Relaxed point defects in NiSi64 (R-3m)

Each is one defect in a periodic cell, named by the atoms that it adds and removes. Nearby atoms may have rearranged, and its site needn't be the most stable one. Unless it was free, the lattice is the bulk crystal's, which may come from another functional.

Al in place of one Si atom (AlNi2Si127, charge -1), relaxed in r2SCAN:
130
Lattice="-7.7048 -13.3452 0 -15.4097 0 0 0 -8.8968 -12.6054" pbc="T T T"
Si -21.143 -21.108 -12.189
Si -17.342 -21.128 -12.217
Si -13.479 -21.139 -12.224
Si -9.675 -21.103 -12.188
Si -19.261 -17.792 -12.222
Si -15.414 -17.791 -12.192
Si -11.548 -17.792 -12.225
Si -7.701 -17.783 -12.176
Si -17.336 -14.458 -12.224
Si -13.486 -14.451 -12.219
Si -9.624 -14.458 -12.213
Si -5.782 -14.453 -12.214
Si -15.404 -11.17 -12.191
Si -11.544 -11.126 -12.177
Si -7.699 -11.126 -12.213
Si -3.858 -11.127 -12.178
Si -19.264 -17.794 -9.86
Si -11.564 -17.799 -9.877
Si -17.333 -14.451 -9.862
Si -13.484 -14.453 -9.859
Si -9.634 -7.784 -9.857
Si -5.775 -7.774 -9.877
Si -15.409 -17.793 -9.833
Si -7.71 -17.794 -9.817
Si -9.636 -14.458 -9.848
Si -5.78 -14.453 -9.848
Si -15.41 -11.135 -9.832
Si -11.556 -11.121 -9.819
Si -7.705 -11.115 -9.849
Si -3.851 -11.113 -9.819
Si -13.472 -7.775 -9.831
Si -1.942 -7.774 -9.828
Si -17.346 -18.913 -9.068
Si -13.475 -18.91 -9.112
Si -19.257 -15.569 -9.078
Si -15.407 -15.555 -9.068
Si -11.562 -15.579 -9.075
Si -7.705 -15.563 -9.051
Si -9.622 -12.237 -9.052
Si -5.781 -12.232 -9.051
Si -15.409 -8.897 -9.08
Si -7.697 -8.887 -9.076
Si -21.181 -18.901 -9.044
Si -9.643 -18.901 -9.04
Si -17.334 -12.24 -9.044
Si -13.482 -12.24 -9.045
Si -11.55 -8.893 -9.046
Si -3.861 -8.887 -9.041
Si -19.254 -15.573 -6.717
Si -11.584 -15.568 -6.713
Si -7.712 -15.567 -6.686
Si -15.416 -15.494 -6.708
Si -17.329 -12.239 -6.683
Si -13.483 -12.236 -6.683
Si -9.627 -12.235 -6.687
Si -5.782 -12.225 -6.686
Si -15.408 -8.896 -6.711
Si -11.553 -8.893 -6.684
Si -7.718 -8.874 -6.714
Si -3.827 -8.908 -6.676
Si -13.474 -5.561 -6.683
Si -9.698 -5.59 -6.708
Al -5.68 -5.617 -6.692
Si -1.902 -5.572 -6.676
Ni -15.441 -17.77 -6.606
Si -21.181 -16.679 -5.922
Si -17.354 -16.669 -5.884
Si -9.648 -16.684 -5.924
Si -13.49 -16.636 -5.882
Si -19.26 -13.351 -5.921
Si -11.549 -13.354 -5.922
Si -15.413 -13.329 -5.876
Si -7.701 -13.346 -5.896
Si -17.322 -10.025 -5.915
Si -13.483 -10.008 -5.914
Si -9.619 -10.011 -5.923
Si -5.783 -9.991 -5.926
Si -15.389 -6.675 -5.915
Si -11.572 -6.676 -5.877
Si -7.748 -6.69 -5.884
Si -3.757 -6.725 -5.841
Si -19.257 -13.348 -3.56
Si -11.562 -13.349 -3.56
Si -9.627 -10 -3.561
Si -5.783 -9.993 -3.564
Si -13.476 -3.337 -3.561
Si -1.94 -3.339 -3.563
Si -15.41 -13.346 -3.515
Si -7.705 -13.343 -3.527
Si -17.334 -10.008 -3.549
Si -13.484 -10.008 -3.548
Si -15.409 -6.673 -3.548
Si -11.556 -6.67 -3.516
Si -7.723 -6.682 -3.542
Si -3.831 -6.684 -3.507
Si -9.637 -3.331 -3.532
Si -5.779 -3.314 -3.541
Si -21.174 -14.465 -2.772
Si -9.641 -14.467 -2.772
Si -19.269 -11.121 -2.786
Si -11.548 -11.123 -2.783
Si -7.7 -11.106 -2.771
Si -5.784 -7.778 -2.755
Si -7.701 -4.451 -2.774
Si -15.411 -4.441 -2.786
Si -3.86 -4.447 -2.757
Si -17.341 -14.46 -2.743
Si -13.475 -14.459 -2.737
Si -15.409 -11.117 -2.748
Si -17.324 -7.791 -2.735
Si -13.485 -7.787 -2.748
Si -9.626 -7.789 -2.736
Si -11.555 -4.442 -2.743
Si -19.257 -11.112 -0.428
Si -15.411 -11.115 -0.384
Si -11.568 -11.114 -0.426
Si -7.71 -11.07 -0.413
Si -17.324 -7.791 -0.388
Si -13.49 -7.784 -0.384
Si -9.629 -7.788 -0.387
Si -5.783 -7.782 -0.392
Si -15.413 -4.456 -0.429
Si -11.557 -4.445 -0.383
Si -7.708 -4.446 -0.409
Si -3.854 -4.443 -0.393
Si -13.438 -1.137 -0.413
Si -9.631 -1.11 -0.383
Si -5.774 -1.11 -0.388
Si -1.971 -1.131 -0.414
Ni 0.001 0.001 0.001

Al in place of one Si atom (AlNi2Si127, charge +1), loosely relaxed in r2SCAN:
130
Lattice="-7.7048 -13.3452 0 -15.4097 0 0 0 -8.8968 -12.6054" pbc="T T T"
Si -21.142 -21.098 -12.2
Si -17.334 -21.124 -12.237
Si -13.473 -21.125 -12.247
Si -9.669 -21.103 -12.2
Si -19.263 -17.791 -12.235
Si -15.418 -17.781 -12.223
Si -11.546 -17.794 -12.248
Si -7.706 -17.781 -12.185
Si -13.484 -14.453 -12.235
Si -17.335 -14.445 -12.236
Si -9.629 -14.45 -12.216
Si -5.78 -14.449 -12.22
Si -15.409 -11.166 -12.199
Si -11.553 -11.119 -12.182
Si -7.704 -11.116 -12.215
Si -3.86 -11.115 -12.185
Si -19.269 -17.789 -9.877
Si -15.413 -17.785 -9.873
Si -11.547 -17.797 -9.905
Si -9.631 -14.453 -9.855
Si -17.338 -14.443 -9.878
Si -13.482 -14.445 -9.879
Si -5.783 -14.447 -9.86
Si -7.703 -11.112 -9.855
Si -9.633 -7.783 -9.881
Si -5.764 -7.779 -9.905
Si -7.706 -17.792 -9.831
Si -15.409 -11.13 -9.845
Si -11.56 -11.113 -9.827
Si -3.849 -11.109 -9.831
Si -13.469 -7.772 -9.846
Si -1.933 -7.773 -9.846
Si -13.481 -18.899 -9.166
Si -21.181 -18.899 -9.061
Si -17.347 -18.908 -9.106
Si -9.64 -18.9 -9.055
Si -19.259 -15.564 -9.097
Si -11.566 -15.579 -9.099
Si -7.706 -15.562 -9.062
Si -15.409 -15.55 -9.107
Si -17.334 -12.233 -9.061
Si -13.485 -12.237 -9.059
Si -9.628 -12.228 -9.064
Si -5.78 -12.225 -9.062
Si -15.405 -8.893 -9.091
Si -11.549 -8.884 -9.059
Si -7.694 -8.874 -9.097
Si -3.856 -8.879 -9.057
Si -15.401 -15.483 -6.754
Si -9.694 -5.601 -6.752
Al -5.689 -5.598 -6.767
Si -19.256 -15.566 -6.74
Si -11.549 -15.612 -6.744
Si -7.706 -15.557 -6.702
Si -17.348 -12.225 -6.704
Si -13.482 -12.247 -6.704
Si -9.624 -12.231 -6.707
Si -5.783 -12.228 -6.702
Si -15.393 -8.903 -6.726
Si -11.539 -8.882 -6.703
Si -7.66 -8.871 -6.741
Si -3.824 -8.898 -6.699
Si -1.904 -5.577 -6.696
Si -13.49 -5.543 -6.704
Ni -15.424 -17.788 -6.395
Si -21.185 -16.669 -5.924
Si -17.367 -16.662 -5.872
Si -9.625 -16.696 -5.923
Si -11.566 -13.365 -5.925
Si -19.264 -13.344 -5.923
Si -15.441 -13.302 -5.874
Si -7.706 -13.338 -5.901
Si -17.318 -10.006 -5.924
Si -13.475 -10.009 -5.919
Si -9.615 -9.984 -5.925
Si -5.758 -9.997 -5.922
Si -15.395 -6.683 -5.925
Si -11.605 -6.66 -5.874
Si -13.521 -16.554 -5.842
Si -7.825 -6.692 -5.842
Si -3.784 -6.704 -5.848
Si -11.557 -13.354 -3.57
Si -19.258 -13.34 -3.568
Si -17.326 -10 -3.564
Si -13.479 -10.007 -3.562
Si -9.618 -9.998 -3.57
Si -5.775 -9.993 -3.567
Si -15.404 -6.676 -3.564
Si -13.479 -3.332 -3.569
Si -1.931 -3.337 -3.568
Si -15.409 -13.348 -3.522
Si -7.703 -13.341 -3.535
Si -11.547 -6.664 -3.522
Si -7.716 -6.675 -3.51
Si -3.832 -6.675 -3.513
Si -9.641 -3.324 -3.526
Si -5.776 -3.312 -3.511
Si -21.174 -14.459 -2.78
Si -9.639 -14.465 -2.781
Si -19.26 -11.112 -2.794
Si -15.408 -11.112 -2.762
Si -11.547 -11.122 -2.803
Si -7.696 -11.104 -2.782
Si -13.484 -7.784 -2.763
Si -5.774 -7.781 -2.754
Si -15.409 -4.446 -2.793
Si -7.712 -4.437 -2.757
Si -3.848 -4.44 -2.755
Si -17.347 -14.445 -2.745
Si -13.474 -14.442 -2.735
Si -17.325 -7.784 -2.748
Si -9.632 -7.792 -2.737
Si -11.568 -4.436 -2.744
Si -11.553 -11.116 -0.451
Si -19.249 -11.112 -0.441
Si -15.405 -11.109 -0.404
Si -7.698 -11.067 -0.428
Si -17.33 -7.779 -0.403
Si -13.483 -7.785 -0.404
Si -9.625 -7.779 -0.391
Si -5.783 -7.78 -0.395
Si -15.405 -4.453 -0.44
Si -11.557 -4.439 -0.389
Si -7.706 -4.44 -0.397
Si -3.853 -4.435 -0.397
Si -13.439 -1.13 -0.427
Si -9.636 -1.11 -0.389
Si -5.776 -1.105 -0.39
Si -1.966 -1.135 -0.427
Ni -7.702 -13.341 -0.007

Al in place of one Si atom (AlNi2Si127, atomic moments summing to 0.6 μB), loosely relaxed in r2SCAN:
130
Lattice="-7.7048 -13.3452 0 -15.4097 0 0 0 -8.8968 -12.6054" pbc="T T T"
Si -21.144 -21.11 -12.192
Si -17.341 -21.128 -12.223
Si -13.475 -21.137 -12.233
Si -9.675 -21.106 -12.19
Si -19.261 -17.794 -12.226
Si -15.418 -17.793 -12.206
Si -11.549 -17.795 -12.233
Si -7.703 -17.786 -12.179
Si -17.334 -14.459 -12.229
Si -13.485 -14.453 -12.226
Si -9.626 -14.458 -12.212
Si -5.783 -14.455 -12.214
Si -15.404 -11.172 -12.194
Si -11.549 -11.126 -12.177
Si -7.7 -11.121 -12.213
Si -3.857 -11.128 -12.177
Si -19.268 -17.793 -9.865
Si -15.41 -17.791 -9.852
Si -11.556 -17.801 -9.889
Si -13.481 -14.451 -9.868
Si -5.785 -14.453 -9.851
Si -17.338 -14.45 -9.868
Si -9.635 -7.786 -9.864
Si -5.769 -7.782 -9.889
Si -7.709 -17.796 -9.822
Si -9.634 -14.456 -9.85
Si -15.412 -11.136 -9.837
Si -11.559 -11.119 -9.82
Si -7.706 -11.117 -9.85
Si -3.852 -11.118 -9.82
Si -13.474 -7.777 -9.836
Si -1.94 -7.777 -9.833
Si -21.182 -18.904 -9.051
Si -17.345 -18.912 -9.088
Si -13.478 -18.909 -9.142
Si -19.26 -15.568 -9.085
Si -15.407 -15.555 -9.09
Si -11.562 -15.583 -9.087
Si -7.707 -15.567 -9.053
Si -13.485 -12.242 -9.052
Si -9.626 -12.235 -9.056
Si -5.783 -12.233 -9.053
Si -15.409 -8.9 -9.084
Si -11.551 -8.892 -9.052
Si -7.695 -8.884 -9.087
Si -9.642 -18.905 -9.047
Si -17.335 -12.241 -9.047
Si -3.859 -8.89 -9.045
Si -19.261 -15.57 -6.725
Si -11.555 -15.593 -6.728
Si -7.708 -15.565 -6.691
Si -15.407 -15.49 -6.732
Si -13.485 -12.251 -6.693
Si -17.343 -12.228 -6.688
Si -9.626 -12.233 -6.695
Si -5.786 -12.23 -6.69
Si -15.398 -8.899 -6.716
Si -11.547 -8.891 -6.693
Si -7.685 -8.876 -6.728
Si -3.826 -8.905 -6.683
Si -13.487 -5.557 -6.691
Si -9.704 -5.603 -6.73
Al -5.682 -5.606 -6.734
Si -1.905 -5.579 -6.685
Ni -15.432 -17.786 -6.466
Si -21.185 -16.682 -5.918
Si -17.366 -16.671 -5.875
Si -9.631 -16.699 -5.918
Si -13.503 -16.587 -5.853
Si -11.557 -13.363 -5.918
Si -19.263 -13.349 -5.92
Si -15.436 -13.317 -5.87
Si -7.705 -13.346 -5.895
Si -17.318 -10.014 -5.916
Si -13.479 -10.016 -5.915
Si -9.616 -9.997 -5.92
Si -5.767 -9.998 -5.92
Si -15.395 -6.681 -5.916
Si -11.597 -6.673 -5.87
Si -7.794 -6.694 -5.856
Si -3.773 -6.716 -5.842
Si -11.558 -13.355 -3.559
Si -19.259 -13.348 -3.561
Si -17.333 -10.011 -3.552
Si -13.48 -10.011 -3.553
Si -9.624 -10 -3.561
Si -5.78 -9.998 -3.562
Si -15.408 -6.674 -3.552
Si -13.477 -3.338 -3.56
Si -1.937 -3.34 -3.56
Si -15.41 -13.35 -3.513
Si -7.704 -13.343 -3.527
Si -11.556 -6.671 -3.513
Si -7.722 -6.683 -3.518
Si -3.831 -6.686 -3.507
Si -9.638 -3.33 -3.522
Si -5.778 -3.316 -3.515
Si -21.175 -14.465 -2.774
Si -9.637 -14.469 -2.772
Si -19.266 -11.123 -2.785
Si -15.407 -11.117 -2.752
Si -11.547 -11.126 -2.789
Si -7.699 -11.107 -2.772
Si -5.779 -7.785 -2.752
Si -3.853 -4.451 -2.753
Si -15.41 -4.444 -2.788
Si -7.707 -4.449 -2.759
Si -17.344 -14.454 -2.74
Si -13.474 -14.453 -2.732
Si -17.323 -7.794 -2.741
Si -13.489 -7.791 -2.75
Si -9.631 -7.794 -2.731
Si -11.56 -4.444 -2.742
Si -19.257 -11.115 -0.429
Si -15.409 -11.118 -0.39
Si -11.562 -11.116 -0.434
Si -7.709 -11.072 -0.415
Si -17.326 -7.791 -0.395
Si -13.489 -7.787 -0.387
Si -9.629 -7.788 -0.384
Si -5.783 -7.785 -0.39
Si -15.411 -4.457 -0.432
Si -11.556 -4.444 -0.383
Si -7.709 -4.443 -0.397
Si -3.855 -4.445 -0.39
Si -13.439 -1.138 -0.417
Si -9.634 -1.112 -0.38
Si -5.772 -1.111 -0.385
Si -1.97 -1.133 -0.416
Ni 0.001 -0.001 -0.001

One Ni vacancy (Si64), relaxed in r2SCAN:
64
Lattice="-7.7048 4.4484 6.3027 -7.7048 -4.4484 -6.3027 0 -8.8968 6.3027" pbc="T T T"
Si -7.705 -6.673 -3.546
Si -9.631 -3.336 -3.546
Si -5.778 -3.336 -3.546
Si -7.705 -4.448 -2.757
Si -7.705 -11.121 -0.394
Si -9.631 -7.785 -0.394
Si -5.779 -7.785 -0.394
Si -11.557 -4.448 -0.394
Si -7.705 -4.448 -0.395
Si -3.852 -4.448 -0.394
Si -13.483 -1.112 -0.394
Si -9.631 -1.112 -0.394
Si -5.779 -1.112 -0.394
Si -1.927 -1.112 -0.394
Si -7.705 -8.897 0.395
Si -9.631 -5.56 0.394
Si -5.779 -5.56 0.394
Si -11.557 -2.224 0.395
Si -7.705 -2.224 0.394
Si -3.853 -2.224 0.395
Si -11.557 -8.897 2.756
Si -7.705 -8.897 2.758
Si -3.852 -8.897 2.756
Si -13.484 -5.56 2.756
Si -9.631 -5.56 2.756
Si -5.779 -5.56 2.756
Si -1.926 -5.56 2.756
Si -11.557 -2.224 2.758
Si -7.705 -2.224 2.756
Si -3.853 -2.224 2.758
Si -9.631 1.112 2.756
Si -5.778 1.112 2.756
Si -9.631 -10.009 3.546
Si -5.778 -10.009 3.546
Si -11.557 -6.672 3.545
Si -7.705 -6.672 3.546
Si -3.853 -6.672 3.545
Si -13.484 -3.336 3.546
Si -9.631 -3.336 3.546
Si -5.779 -3.336 3.546
Si -1.926 -3.336 3.546
Si -11.557 0 3.546
Si -7.705 0 3.545
Si -3.852 0 3.546
Si -11.557 -6.672 5.907
Si -7.705 -6.672 5.908
Si -3.853 -6.672 5.907
Si -9.631 -3.336 5.908
Si -5.779 -3.336 5.908
Si -7.705 0 5.907
Si -13.483 -7.784 6.697
Si -9.631 -7.785 6.697
Si -5.779 -7.785 6.697
Si -1.927 -7.784 6.697
Si -11.557 -4.448 6.697
Si -7.705 -4.448 6.698
Si -3.852 -4.448 6.697
Si -9.631 -1.112 6.697
Si -5.779 -1.112 6.697
Si -7.705 2.224 6.697
Si -7.705 -4.448 9.06
Si -9.631 -5.561 9.849
Si -5.778 -5.561 9.849
Si -7.705 -2.224 9.849

One Si vacancy (NiSi63), loosely relaxed in r2SCAN:
64
Lattice="-7.7048 4.4484 6.3027 -7.7048 -4.4484 -6.3027 0 -8.8968 6.3027" pbc="T T T"
Si -7.66 -6.623 -3.589
Si -5.801 -3.34 -3.595
Si -9.643 -3.341 -3.54
Si -7.704 -4.425 -2.743
Si -7.711 -11.056 -0.357
Si -9.633 -7.768 -0.381
Si -5.792 -7.763 -0.393
Si -11.534 -4.512 -0.381
Si -7.698 -4.443 -0.38
Si -3.837 -4.44 -0.407
Si -9.7 -1.132 -0.385
Si -5.767 -1.093 -0.391
Si -1.865 -1.064 -0.441
Si -7.722 -8.841 0.424
Si -9.605 -5.573 0.425
Si -5.765 -5.542 0.41
Si -11.632 -2.326 0.352
Si -7.714 -2.222 0.41
Si -3.814 -2.223 0.398
Si -3.916 -8.881 2.742
Si -11.586 -2.228 2.731
Si -11.594 -8.899 2.84
Si -7.732 -8.886 2.783
Si -13.496 -5.565 2.773
Si -9.635 -5.56 2.785
Si -5.793 -5.548 2.773
Si -1.945 -5.543 2.767
Si -7.713 -2.216 2.77
Si -3.851 -2.22 2.757
Si -9.651 1.101 2.759
Si -5.788 1.137 2.819
Si -5.811 -10.014 3.543
Si -1.914 -3.311 3.528
Si -11.587 0 3.528
Si -9.649 -10.011 3.562
Si -11.568 -6.662 3.575
Si -7.71 -6.665 3.584
Si -3.873 -6.662 3.555
Si -13.494 -3.331 3.553
Si -9.631 -3.333 3.562
Si -5.785 -3.329 3.56
Si -7.717 0.009 3.559
Si -3.855 -0.007 3.564
Si -11.618 -6.696 5.927
Si -7.726 -6.685 5.95
Si -3.876 -6.656 5.92
Si -9.64 -3.326 5.95
Si -5.791 -3.343 5.932
Si -7.672 0.049 5.916
Si -13.565 -7.844 6.64
Si -7.512 2.314 6.619
Si -9.676 -7.795 6.703
Si -5.785 -7.769 6.742
Si -1.932 -7.747 6.701
Si -7.698 -4.464 6.742
Si -11.589 -4.449 6.694
Si -3.873 -4.444 6.736
Si -9.612 -1.078 6.71
Si -5.779 -1.122 6.716
Si -7.756 -4.452 9.158
Si -9.713 -5.559 9.821
Si -7.728 -2.198 9.885
Si -5.802 -5.573 10.039
Ni -7.146 -4.772 11.653

One Si vacancy (NiSi63, charge +2), loosely relaxed in r2SCAN:
64
Lattice="-7.7048 4.4484 6.3027 -7.7048 -4.4484 -6.3027 0 -8.8968 6.3027" pbc="T T T"
Si -7.674 -6.633 -3.551
Si -5.804 -3.384 -3.583
Si -9.641 -3.327 -3.532
Si -7.721 -4.434 -2.741
Si -7.755 -11.127 -0.413
Si -9.636 -7.799 -0.384
Si -5.786 -7.791 -0.379
Si -11.568 -4.485 -0.399
Si -7.709 -4.449 -0.385
Si -3.868 -4.441 -0.389
Si -9.604 -1.064 -0.396
Si -5.784 -1.095 -0.412
Si -1.954 -1.068 -0.388
Si -7.706 -8.888 0.417
Si -9.614 -5.574 0.412
Si -5.788 -5.563 0.411
Si -7.687 -2.241 0.427
Si -3.877 -2.234 0.422
Si -11.287 -2.371 0.526
Si -1.963 -5.531 2.746
Si -11.573 -8.875 2.823
Si -7.712 -8.897 2.769
Si -3.877 -8.881 2.762
Si -13.493 -5.552 2.769
Si -9.638 -5.563 2.767
Si -5.795 -5.544 2.769
Si -11.571 -2.204 2.826
Si -7.702 -2.21 2.78
Si -3.86 -2.206 2.775
Si -9.631 1.126 2.78
Si -5.802 1.14 2.807
Si -5.786 -10.026 3.519
Si -1.928 -3.315 3.534
Si -3.862 0.022 3.549
Si -9.637 -10.002 3.551
Si -7.71 -6.669 3.557
Si -3.875 -6.655 3.55
Si -11.567 -6.65 3.56
Si -9.602 -3.35 3.564
Si -13.495 -3.338 3.568
Si -5.779 -3.326 3.572
Si -11.564 0.031 3.556
Si -7.715 0.011 3.563
Si -11.599 -6.736 5.902
Si -7.72 -6.674 5.922
Si -3.896 -6.654 5.911
Si -9.662 -3.336 5.94
Si -5.787 -3.32 5.935
Si -7.695 0.045 5.909
Si -13.562 -7.878 6.636
Si -9.648 -7.76 6.728
Si -5.798 -7.769 6.728
Si -1.974 -7.747 6.714
Si -11.587 -4.484 6.711
Si -7.706 -4.45 6.688
Si -3.882 -4.45 6.73
Si -9.638 -1.083 6.695
Si -5.798 -1.096 6.72
Si -7.686 2.294 6.683
Si -7.736 -4.401 9.081
Si -7.742 -2.175 9.842
Si -9.654 -5.54 9.855
Si -5.815 -5.521 9.92
Ni -7.197 -4.794 11.631

One Si vacancy (NiSi63, charge -2), loosely relaxed in r2SCAN:
64
Lattice="-7.7048 4.4484 6.3027 -7.7048 -4.4484 -6.3027 0 -8.8968 6.3027" pbc="T T T"
Si -7.553 -6.653 -3.601
Si -5.789 -3.318 -3.57
Si -9.652 -3.345 -3.542
Si -7.694 -4.44 -2.758
Si -7.693 -11.173 -0.354
Si -9.622 -7.772 -0.42
Si -11.569 -4.487 -0.35
Si -7.711 -4.429 -0.392
Si -3.824 -4.408 -0.374
Si -9.876 -1.138 -0.352
Si -5.789 -1.091 -0.393
Si -1.753 -1.034 -0.445
Si -5.802 -7.798 -0.313
Si -7.739 -8.921 0.422
Si -9.62 -5.562 0.408
Si -5.77 -5.535 0.403
Si -7.8 -2.199 0.401
Si -3.75 -2.165 0.377
Si -11.931 -2.312 0.499
Si -3.897 -8.886 2.749
Si -3.82 -2.184 2.741
Si -11.66 -8.916 2.777
Si -7.771 -8.922 2.792
Si -13.499 -5.583 2.786
Si -9.657 -5.566 2.778
Si -5.8 -5.549 2.761
Si -1.918 -5.538 2.759
Si -11.575 -2.255 2.816
Si -7.708 -2.19 2.764
Si -9.651 1.122 2.786
Si -5.808 1.189 2.771
Si -3.863 -6.651 3.536
Si -5.761 -3.31 3.524
Si -1.863 -3.288 3.486
Si -9.73 -10.017 3.579
Si -5.814 -10.008 3.555
Si -11.58 -6.693 3.584
Si -7.731 -6.682 3.558
Si -9.622 -3.323 3.553
Si -11.582 0.004 3.568
Si -7.697 0.037 3.577
Si -3.891 0.035 3.574
Si -13.469 -3.367 3.654
Si -11.648 -6.71 5.95
Si -7.754 -6.698 5.921
Si -3.893 -6.647 5.901
Si -5.794 -3.365 5.889
Si -9.645 -3.291 5.905
Si -7.598 0.104 5.946
Si -13.517 -7.98 6.683
Si -9.703 -7.797 6.72
Si -5.802 -7.772 6.714
Si -1.97 -7.75 6.689
Si -11.569 -4.452 6.705
Si -7.747 -4.446 6.656
Si -3.866 -4.435 6.696
Si -5.779 -1.173 6.712
Si -9.569 -1.036 6.702
Si -6.811 2.3 6.691
Si -7.726 -4.463 9.002
Si -9.667 -5.518 9.828
Si -7.725 -2.252 9.872
Si -5.895 -5.533 9.975
Ni -7.203 -4.87 11.759

One Si vacancy (NiSi63, charge -4), relaxed in r2SCAN:
64
Lattice="-7.7048 4.4484 6.3027 -7.7048 -4.4484 -6.3027 0 -8.8968 6.3027" pbc="T T T"
Ni -7.699 -4.438 -6.229
Si -7.704 -6.678 -3.527
Si -9.673 -3.329 -3.517
Si -5.763 -3.274 -3.519
Si -7.707 -4.421 -2.77
Si -7.701 -11.032 -0.396
Si -9.635 -7.775 -0.39
Si -11.576 -4.484 -0.413
Si -7.664 -4.442 -0.398
Si -3.886 -4.436 -0.376
Si -13.451 -1.13 -0.413
Si -9.637 -1.103 -0.382
Si -5.774 -1.109 -0.373
Si -1.957 -1.132 -0.416
Si -5.78 -7.627 -0.32
Si -9.615 -5.536 0.401
Si -11.558 -2.249 0.417
Si -7.715 -2.219 0.429
Si -7.683 -8.82 0.458
Si -3.847 -2.219 0.467
Si -5.78 -5.423 0.666
Si -11.549 -8.898 2.746
Si -13.487 -5.543 2.713
Si -5.771 1.064 2.742
Si -7.695 -8.733 2.831
Si -3.863 -8.739 2.797
Si -9.601 -5.558 2.777
Si -1.952 -5.556 2.771
Si -7.524 -2.435 2.787
Si -4.037 -2.429 2.821
Si -11.561 -2.213 2.787
Si -9.604 1.111 2.758
Si -5.788 -4.407 3.163
Si -11.562 -6.653 3.521
Si -7.517 -6.428 3.519
Si -4.042 -6.431 3.485
Si -9.602 -3.311 3.534
Si -1.953 -3.313 3.54
Si -7.691 -0.128 3.478
Si -3.868 -0.124 3.517
Si -9.606 -9.974 3.558
Si -5.773 -9.925 3.563
Si -13.485 -3.324 3.597
Si -11.547 0.031 3.563
Si -5.779 -3.441 5.65
Si -3.853 -6.644 5.839
Si -7.685 -0.054 5.849
Si -11.553 -6.614 5.891
Si -7.717 -6.647 5.877
Si -9.619 -3.326 5.909
Si -5.777 -1.237 6.63
Si -9.636 -7.76 6.697
Si -5.777 -7.757 6.679
Si -13.442 -7.729 6.727
Si -1.966 -7.728 6.727
Si -11.578 -4.38 6.726
Si -7.669 -4.424 6.704
Si -3.882 -4.428 6.684
Si -9.639 -1.087 6.702
Si -7.703 2.153 6.708
Si -7.703 -4.441 9.075
Si -5.765 -5.59 9.833
Si -9.666 -5.533 9.829
Si -7.704 -2.19 9.841

One Si vacancy (NiSi63, charge -3, atomic moments summing to 0.4 μB), loosely relaxed in r2SCAN:
64
Lattice="-7.7048 4.4484 6.3027 -7.7048 -4.4484 -6.3027 0 -8.8968 6.3027" pbc="T T T"
Ni -7.707 -4.442 -5.988
Si -7.714 -6.698 -3.523
Si -9.666 -3.325 -3.533
Si -5.766 -3.297 -3.527
Si -7.71 -4.439 -2.771
Si -7.714 -11.043 -0.405
Si -9.627 -7.78 -0.39
Si -11.554 -4.474 -0.401
Si -7.639 -4.462 -0.393
Si -3.882 -4.441 -0.407
Si -13.471 -1.12 -0.418
Si -9.641 -1.105 -0.401
Si -5.772 -1.113 -0.378
Si -1.944 -1.119 -0.424
Si -5.776 -7.619 -0.329
Si -9.592 -5.544 0.405
Si -11.563 -2.236 0.412
Si -7.719 -2.228 0.394
Si -3.838 -2.223 0.434
Si -7.673 -8.822 0.457
Si -5.731 -5.43 0.652
Si -11.545 -8.901 2.727
Si -13.483 -5.54 2.724
Si -9.606 1.097 2.74
Si -3.847 -8.853 2.767
Si -7.695 -8.746 2.831
Si -9.542 -5.576 2.779
Si -1.993 -5.567 2.752
Si -7.622 -2.325 2.752
Si -3.978 -2.343 2.787
Si -11.567 -2.223 2.781
Si -5.765 1.081 2.75
Si -5.847 -3.908 3.288
Si -9.604 -9.979 3.538
Si -11.538 -6.658 3.505
Si -4.016 -6.607 3.461
Si -7.454 -6.468 3.549
Si -9.614 -3.33 3.527
Si -1.968 -3.333 3.542
Si -7.689 -0.071 3.502
Si -3.856 -0.079 3.531
Si -11.539 0.022 3.548
Si -5.786 -9.955 3.559
Si -13.488 -3.334 3.601
Si -5.793 -3.385 5.743
Si -3.891 -6.649 5.822
Si -7.72 -6.66 5.878
Si -11.546 -6.623 5.873
Si -9.622 -3.332 5.902
Si -7.686 -0.048 5.868
Si -9.634 -7.765 6.688
Si -5.791 -7.767 6.69
Si -13.448 -7.721 6.714
Si -1.978 -7.72 6.705
Si -11.583 -4.394 6.702
Si -7.681 -4.434 6.701
Si -3.882 -4.43 6.665
Si -5.768 -1.19 6.659
Si -9.646 -1.093 6.687
Si -7.708 2.159 6.711
Si -7.71 -4.438 9.065
Si -9.643 -5.568 9.826
Si -5.768 -5.571 9.829
Si -7.72 -2.194 9.835
